Relaxed crystal structures

Cu2FeGeS4 (I-42m), relaxed in r2SCAN:
{"group": "I-42m", "cell": {"a": 5.313, "c": 10.435}, "sites": [["Cu", "4d", 0, 0.5, 0.25], ["Fe", "2a", 0, 0, 0], ["Ge", "2b", 0, 0, 0.5], ["S", "8i", 0.2453, 0.2453, 0.374]]}

Cu2FeGeTe4 (I-42m), relaxed in r2SCAN:
{"group": "I-42m", "cell": {"a": 6.036, "c": 11.854}, "sites": [["Cu", "4d", 0, 0.5, 0.25], ["Fe", "2a", 0, 0, 0], ["Ge", "2b", 0, 0, 0.5], ["Te", "8i", 0.2527, 0.2527, 0.3691]]}

Ag2FeGeSe4 (I-42m), relaxed in r2SCAN:
{"group": "I-42m", "cell": {"a": 5.676, "c": 12.289}, "sites": [["Ag", "4d", 0, 0.5, 0.25], ["Fe", "2a", 0, 0, 0], ["Ge", "2b", 0, 0, 0.5], ["Se", "8i", 0.2462, 0.2462, 0.3886]]}

K2FeGeTe4 (I-42m), relaxed in r2SCAN:
{"group": "I-42m", "cell": {"a": 8.592, "c": 7.121}, "sites": [["K", "4c", 0, 0.5, 0], ["Fe", "2a", 0, 0, 0], ["Ge", "2b", 0, 0, 0.5], ["Te", "8i", 0.161, 0.161, 0.2484]]}

Cs2FeGeTe4 (C2), relaxed in r2SCAN:
{"group": "C2", "cell": {"a": 8.081, "b": 13.267, "c": 6.878, "beta": 115.39}, "sites": [["Cs", "2a", 0, 0.356, 0], ["Cs", "2b", 0, 0.6275, 0.5], ["Fe", "2a", 0, -0.0105, 0], ["Ge", "2b", 0, -0.0031, 0.5], ["Te", "4c", 0.1872, 0.1018, 0.8508], ["Te", "4c", 0.1821, 0.8825, 0.3477]]}

Cs2FeGeSe4 (C2), relaxed in r2SCAN:
{"group": "C2", "cell": {"a": 7.66, "b": 12.659, "c": 6.311, "beta": 114.02}, "sites": [["Cs", "2a", 0, 0.358, 0], ["Cs", "2b", 0, 0.6417, 0.5], ["Fe", "2a", 0, -0.0024, 0], ["Ge", "2b", 0, 0.0033, 0.5], ["Se", "4c", 0.1835, 0.1036, 0.8366], ["Se", "4c", 0.1828, 0.8973, 0.3545]]}

K2FeGeTe4 (C2), relaxed in r2SCAN:
{"group": "C2", "cell": {"a": 8.931, "b": 11.243, "c": 6.946, "beta": 122.95}, "sites": [["K", "2a", 0, 0.355, 0], ["K", "2b", 0, 0.5971, 0.5], ["Fe", "2a", 0, -0.0263, 0], ["Ge", "2b", 0, -0.0163, 0.5], ["Te", "4c", 0.1896, 0.1015, 0.8885], ["Te", "4c", 0.1871, 0.8546, 0.3887]]}
